Relaxed structures: amorphous Si73La20Ta7 oxide

A learned potential made each cell by melting and quenching, and set its density. DFT then relaxed only the atoms.

A cell of the glass (La6O54Si20Ta2), relaxed in r2SCAN:
82
Lattice="10.7829 0 0 0 10.7829 0 0 0 10.7829" pbc="T T T"
O 1.807 1.064 0.148
Si 10.329 3.98 0.111
O 5.32 6.61 0.232
Ta 7.095 9.971 0.284
O 10.382 8.259 0.394
O 2.076 9.249 0.594
O 7.886 2.61 0.81
Si 6.516 7.401 0.943
O 2.689 3.577 1.059
Si 1.598 10.669 1.225
O 6.553 0.595 1.618
O 5.988 8.824 1.555
O 0.02 10.581 1.555
O 10.394 4.15 1.66
Si 10.068 9.139 1.75
O 8.506 9.446 1.864
O 7.239 6.428 2
Si 7.289 1.998 2.195
O 2.361 0.003 2.597
Si 3.064 3.357 2.619
O 3.924 1.945 2.822
O 6.366 3.124 2.913
O 10.781 8.305 2.921
O 4.151 4.506 2.977
O 8.378 1.541 3.275
Si 3.42 0.632 3.606
O 1.842 3.246 3.649
Si 7.5 6.184 3.594
La 10.054 3.458 3.749
La 7.035 9.955 3.747
Si 5.403 4.008 3.91
O 8.776 5.311 3.921
O 4.538 10.286 4.076
O 6.226 5.374 4.331
O 7.371 7.613 4.37
Si 0.604 8.035 4.401
O 0.723 6.431 4.645
O 2.076 8.707 4.599
O 2.735 0.768 5.082
O 4.812 3.306 5.224
O 10.263 8.647 5.374
Ta 3.477 9.562 5.693
O 8.027 10.14 5.697
O 0.344 4.031 5.829
La 2.685 3.004 6.015
Si 0.907 5.535 6.004
O 4.428 8.018 6.019
O 2.51 5.31 6.317
Si 9.228 9.369 6.39
La 6.623 6.91 6.557
O 1.995 9.432 7.034
O 4.544 10.434 7.127
O 10.22 10.454 7.14
O 0.382 6.396 7.271
O 8.591 8.214 7.372
Si 0.868 10.272 7.836
O 7.92 5.368 7.978
La 2.871 7.044 7.963
O 1.503 0.95 8.198
O 5.177 6.285 8.302
Si 4.562 10.145 8.745
La 9.712 6.889 8.937
O 7.966 2.715 8.996
O 3.835 8.783 9.073
O 2.641 2.939 9.248
Si 7.748 4.319 9.186
O 0.551 9.493 9.213
O 3.867 0.676 9.409
Si 2.435 1.354 9.48
O 6.012 10.181 9.551
Si 5.133 5.624 9.764
O 1.364 7.115 9.751
O 6.273 4.475 9.87
O 3.543 5.193 9.885
O 0.893 4.579 10.175
O 9.045 4.806 10.168
O 8.448 0.34 10.314
Si 8.614 1.941 10.292
O 10.154 2.439 10.366
Si 2.433 4.114 10.363
Si 1.049 8.501 10.409
O 7.521 8.054 10.574

A cell of the glass (La6O54Si20Ta2), relaxed in r2SCAN:
82
Lattice="10.7829 0 0 0 10.7829 0 0 0 10.7829" pbc="T T T"
O 6.565 1.812 0.085
O 0.841 2.803 0.08
Si 0.031 4.21 0.175
O 3.005 7.019 0.206
O 1.058 5.426 0.368
O 7.34 5.52 0.659
O 0.674 8.083 0.656
O 6.429 8.688 0.736
O 9.073 9.122 0.703
Ta 4.74 7.763 0.99
O 1.501 0.202 1.077
Si 1.621 6.769 1.068
Si 0.895 1.633 1.293
O 9.787 4.116 1.423
Si 7.699 9.256 1.543
Si 6.784 1.48 1.64
O 10.074 1.506 1.647
O 7.465 0.041 1.871
O 3.848 9.055 1.91
O 7.747 2.701 2.18
O 5.01 6.522 2.228
Si 9.357 2.781 2.293
O 5.481 1.648 2.554
O 1.582 2.353 2.601
O 1.683 6.825 2.661
La 1.695 9.416 2.737
La 6.851 5.298 2.876
O 7.865 8.329 2.892
O 9.712 2.937 3.829
Si 5.191 2.306 4.028
Si 2.208 2.576 4.07
O 5.403 3.913 4.053
O 3.635 1.848 4.227
O 2.376 4.166 4.289
O 0.376 10.431 4.297
Si 7.583 8.319 4.511
O 6.188 7.394 4.64
O 8.055 4.745 4.813
O 3.449 6.937 4.946
Si 9.419 3.938 5.084
Ta 1.825 5.835 5.053
O 6.153 1.804 5.228
O 0.041 4.759 5.214
O 8.734 7.386 5.189
O 7.471 9.735 5.155
O 1.32 1.888 5.306
O 0.576 7.273 5.362
Si 0.965 0.271 5.627
Si 4.87 7.4 5.625
O 2.327 10.177 5.91
O 4.72 8.988 6.111
Si 9.981 7.359 6.211
O 9.23 3.127 6.47
La 6.332 3.957 6.516
La 6.704 0.202 6.843
O 2.07 5.39 6.839
O 5.135 6.369 6.847
O 0.09 0.343 7.013
Si 3.474 9.711 6.954
O 4.269 3.076 7.11
O 10.046 8.689 7.071
O 9.817 6.143 7.348
La 0.565 3.321 7.357
O 4.166 0.325 7.496
Si 9.98 10.057 7.919
Si 3.675 1.883 8.016
O 3.046 8.609 8.032
O 2.093 1.946 8.148
O 8.509 10.581 8.121
O 6.733 2.276 8.223
La 3.481 6.47 8.538
O 7.695 5.665 8.821
Si 9.295 5.934 8.873
O 10.643 9.646 9.378
O 4.397 1.955 9.486
O 10.102 4.582 9.483
Si 5.906 2.533 9.576
O 5.762 4.173 9.719
O 9.671 7.195 9.782
O 5.418 6.711 9.963
Si 6.578 5.555 10.065
Si 10.203 8.562 10.489

A cell of the glass (La4O51Si20Ta2), relaxed in r2SCAN:
77
Lattice="10.5125 0 0 0 10.5125 0 0 0 10.5125" pbc="T T T"
O 0.166 2.087 0.139
O 4.131 3.225 0.215
O 5.518 7.572 0.621
O 9.964 4.573 0.68
O 9.663 7.238 0.907
Si 4.005 7.9 0.893
O 1.778 0.348 1.288
Si 0.191 3.206 1.297
O 1.743 3.722 1.426
Si 4.728 2.745 1.669
Si 9.809 5.893 1.674
O 3.274 6.571 1.668
O 6.3 2.809 1.76
O 3.724 9.174 1.888
O 4.106 1.316 2.081
Si 3.06 0.086 2.264
Ta 2.631 5.024 2.429
O 8.458 5.673 2.632
O 10.016 2.863 2.666
O 4.171 3.927 2.733
O 0.609 5.792 2.728
O 7.913 0.329 2.919
La 7.879 2.516 3.289
O 7.556 8.207 3.374
O 2.638 0.072 3.841
Si 8.124 6.763 3.804
Si 7.696 9.723 4.004
O 2.412 5.208 4.289
O 2.568 2.56 4.595
O 9.532 6.989 4.566
O 7.013 6.009 4.735
Ta 0.749 6.233 4.785
O 6.332 10.087 4.859
O 0.468 0.807 4.97
Si 2.054 1.086 4.983
O 8.896 9.694 5.114
O 4.464 6.442 5.407
O 1.923 7.585 5.367
La 4.12 3.71 5.545
O 6.351 2.759 5.588
O 8.755 1.73 5.748
O 4.081 8.99 5.668
Si 9.713 0.369 5.846
Si 6.036 6.517 5.917
Si 3.398 7.591 6.036
Si 5.586 9.393 6.1
O 0.338 5.223 6.171
O 6.389 7.991 6.419
O 2.521 0.987 6.574
Si 7.545 2.39 6.625
O 6.05 5.431 7.094
O 8.08 3.788 7.321
O 10.105 10.444 7.332
O 5.459 10.241 7.43
O 3.381 7.214 7.592
O 1.056 2.982 7.796
O 7.294 1.42 7.857
Si 2.225 1.923 7.902
O 3.679 2.821 8.038
Si 7.015 4.703 8.202
O 1.366 8.677 8.158
La 10.366 4.851 8.52
O 9.315 8.116 8.508
Si 10.386 9.272 8.465
Si 6.328 0.378 8.65
Si 2.295 7.518 8.81
O 5.953 3.757 8.939
O 7.923 5.631 9.088
O 1.525 6.157 9.13
O 2.156 1.026 9.252
Si 4.743 2.767 9.308
O 5.262 1.266 9.495
O 7.11 9.89 9.547
O 0.028 10.095 9.888
O 3.1 8.119 10.074
La 7.711 7.849 10.23
Si 1.043 0.717 10.403

A cell of the glass (La6O54Si20Ta2), relaxed in r2SCAN:
82
Lattice="10.7829 0 0 0 10.7829 0 0 0 10.7829" pbc="T T T"
O 8.733 2.792 0.05
O 10.306 4.923 0.188
Si 8.286 9.318 0.33
O 7.436 4.926 0.474
La 1.366 6.118 0.685
Si 8.953 4.311 0.764
La 3.337 2.523 0.949
O 1.315 0.493 1.008
Si 3.881 8.206 1.136
Ta 5.681 5.452 1.24
O 4.036 6.545 1.173
O 2.258 8.354 1.216
O 4.993 3.878 1.816
O 8.103 8.989 1.865
O 2.034 4.131 2.043
O 4.77 8.947 2.234
O 9.13 4.492 2.388
O 10.727 6.789 2.441
O 6.188 6.208 2.842
La 0.644 9.37 2.802
Si 9.992 5.589 3.269
O 10.231 0.381 3.485
La 6.552 8.753 3.601
Si 1.88 4.257 3.687
O 0.393 4.792 4.046
O 2.414 9.62 4.179
O 1.937 2.737 4.34
O 3.09 5.081 4.326
O 7.638 10.644 4.272
O 8.962 6.211 4.366
Si 9.166 0.179 4.64
La 5.215 5.155 5.07
O 4.708 10.71 5.337
O 9.717 9.572 5.439
O 4.242 2.49 5.538
Si 3.106 10.153 5.496
Si 2.591 2.297 5.74
O 5.043 7.365 5.727
O 9.148 1.3 5.91
O 2.32 0.725 6.019
Si 8.599 6.197 5.955
Si 5.076 1.252 6.227
O 8.01 7.736 6.209
O 7.457 5.124 6.304
O 6.607 1.728 6.409
O 3.226 9.07 6.699
Si 8.82 9.053 6.687
O 10.008 6.102 6.778
Si 7.977 1.044 6.99
O 2.17 3.139 7.054
Si 4.377 7.971 7.066
O 7.802 10.23 7.193
O 4.916 4.634 7.489
O 4.471 1.102 7.711
O 3.64 6.852 8.018
O 5.524 8.613 8.034
O 9.748 8.778 7.956
O 0.341 4.368 8.382
Si 10.188 5.688 8.351
O 8.135 1.759 8.489
Si 1.749 3.632 8.532
La 6.963 4.167 8.661
Si 4.163 5.459 8.652
O 8.717 5.461 8.887
O 2.794 4.715 9.228
O 0.256 6.904 9.156
Si 4.688 1.025 9.303
Si 10.603 8.487 9.257
O 1.113 9.456 9.351
O 10.38 1.028 9.514
O 1.78 2.445 9.639
Si 5.725 9.086 9.566
O 5.816 10.707 9.598
O 5.245 5.5 9.881
Ta 1.362 0.458 10.009
O 3.313 0.462 9.986
Si 8.889 1.421 9.969
O 4.984 2.438 10
O 7.147 8.597 10.176
O 4.461 8.584 10.43
O 9.764 8.732 10.628
O 8.296 0.15 10.759

A cell of the glass (La6O54Si20Ta2), relaxed in r2SCAN:
82
Lattice="10.7829 0 0 0 10.7829 0 0 0 10.7829" pbc="T T T"
O 1.817 3.763 0.038
La 3.018 10.408 0.005
Si 0.318 4.489 0.086
O 7.913 4.475 0.204
Si 6.577 5.35 0.342
O 7.757 9.548 0.443
O 6.981 6.931 0.66
La 6.584 0.716 0.847
O 4.197 1.414 1.019
O 1.303 0.39 1.61
O 10.666 4.403 1.635
O 5.683 4.965 1.655
O 8.918 1.282 1.98
La 3.905 3.237 2.124
O 5.428 8.73 2.542
O 2.858 9.307 2.514
O 10.485 6.761 2.737
Si 1.546 10.251 2.883
O 5.732 2.084 3.06
Si 0.04 5.166 3.053
La 6.413 6.767 3.21
O 0.275 9.299 3.188
O 1.664 5.088 3.403
Si 4.073 8.653 3.395
Si 9.042 1.078 3.548
O 3.864 7.057 3.693
O 8.467 10.351 3.808
Si 10.732 7.875 3.875
O 1.99 0.251 4.223
O 9.814 4.695 4.188
O 10.463 1.348 4.267
O 8.013 2.047 4.418
Si 6.38 1.875 4.497
O 4.024 4.587 4.731
O 9.329 8.054 4.718
O 1.201 7.4 4.786
Ta 2.55 6.014 4.936
O 4.267 9.357 4.856
O 6.848 8.762 5.119
Si 8.39 9.339 5.056
O 6.02 0.473 5.182
Si 0.932 0.953 5.237
O 6.46 5.524 5.215
O 6.017 3.02 5.577
Si 5.622 9.771 5.625
Si 5.315 4.493 5.712
O 1.753 2.231 5.788
La 8.553 4.057 6.074
O 1.593 4.875 6.093
O 8.71 10.128 6.407
O 0.469 10.696 6.378
O 3.435 6.878 6.475
Si 1.16 3.439 6.722
O 10.393 3.205 6.838
O 5.535 9.707 7.215
O 5.009 4.52 7.295
Si 10.039 10.199 7.376
O 10.239 8.668 7.855
Si 3.121 7.113 8.05
O 1.874 3.45 8.16
O 8.088 3.948 8.341
O 1.588 7.404 8.296
O 9.861 0.37 8.621
O 3.955 8.358 8.742
Si 5.38 9.181 8.739
Si 4.584 4.666 8.836
O 3.45 5.794 8.922
O 6.616 8.228 9.161
Ta 0.091 7.772 9.436
Si 2.417 2.888 9.544
O 4.021 3.29 9.531
O 5.788 5.207 9.743
O 1.985 1.363 9.76
Si 8.445 3.446 9.799
O 5.201 10.35 9.831
O 9.034 7.58 9.983
O 10.11 3.417 10.1
O 7.963 1.956 10.236
O 0.362 5.962 10.249
O 0.749 9.152 10.423
Si 7.619 8.153 10.459
La 10.236 0.815 10.751

A cell of the glass (La6O54Si20Ta2), relaxed in r2SCAN:
82
Lattice="10.7829 0 0 0 10.7829 0 0 0 10.7829" pbc="T T T"
O 7.872 9.556 0.229
O 9.079 5.935 0.445
O 4.646 3.1 0.479
O 7.124 1.34 0.635
Si 10.7 5.543 0.805
O 6.543 6.704 0.811
Si 4.939 6.925 1.004
Si 0.979 2.825 1.191
O 10.58 3.944 1.185
O 7.258 4.178 1.291
Si 7.728 5.723 1.32
Si 7.644 10.745 1.345
O 4.202 5.546 1.425
O 2.304 3.667 1.632
Si 3.897 3.945 1.665
O 0.512 6.419 1.98
O 8.989 0.332 2.139
O 4.783 8.066 2.152
O 0.461 1.69 2.272
O 6.475 10.162 2.299
O 8.059 6.085 2.888
Si 9.866 1.306 3.097
Si 5.637 9.063 3.118
O 4.207 3.546 3.216
O 9.28 8.464 3.224
O 9.077 2.609 3.56
La 0.75 7.997 3.629
O 2.083 9.748 3.661
Si 8.19 7.487 3.772
O 6.682 8.141 4.01
O 3.223 1.249 4.072
O 4.68 9.785 4.177
Si 3.405 2.797 4.416
O 10.115 0.414 4.506
Si 3.218 10.46 4.491
La 8.576 4.342 4.788
O 1.994 3.479 4.914
O 6.329 4.78 4.961
O 8.541 6.931 5.266
O 1.958 7.361 5.537
O 4.403 2.884 5.7
O 7.683 10.412 5.732
Si 9.273 10.762 5.819
Si 5.735 3.744 5.983
O 3.066 10.368 6.137
O 6.99 2.707 6.316
O 10.49 4.167 6.311
Si 1.297 3.832 6.36
O 9.937 9.353 6.441
La 7.272 8.225 6.701
O 5.433 0.354 6.859
O 9.144 1.111 7.017
O 1.994 5.152 7.04
Si 1.831 6.766 6.982
Ta 7.077 1.068 7.409
O 5.261 4.477 7.381
Si 3.993 10.599 7.444
O 1.636 2.746 7.502
O 0.26 7.114 7.514
O 7.678 5.773 7.758
Si 10.582 8.662 7.821
O 5.514 6.951 8.206
O 2.848 7.189 8.182
O 4.438 9.231 8.227
Si 6.207 5.446 8.316
O 0.983 9.523 8.375
O 3.344 0.842 8.498
O 7.393 10.152 8.451
La 9.824 5.043 8.618
La 0.644 0.96 8.728
Si 4.196 7.75 8.816
O 9.244 8.482 8.811
O 6.247 1.992 8.855
La 3.626 3.002 9.051
Si 8.557 9.83 9.572
O 9.569 0.239 9.729
O 8.485 3.329 9.675
O 6.026 4.685 9.707
O 0.562 5.6 10.108
O 4.285 7.533 10.412
O 1.406 2.26 10.505
Ta 6.928 3.029 10.554
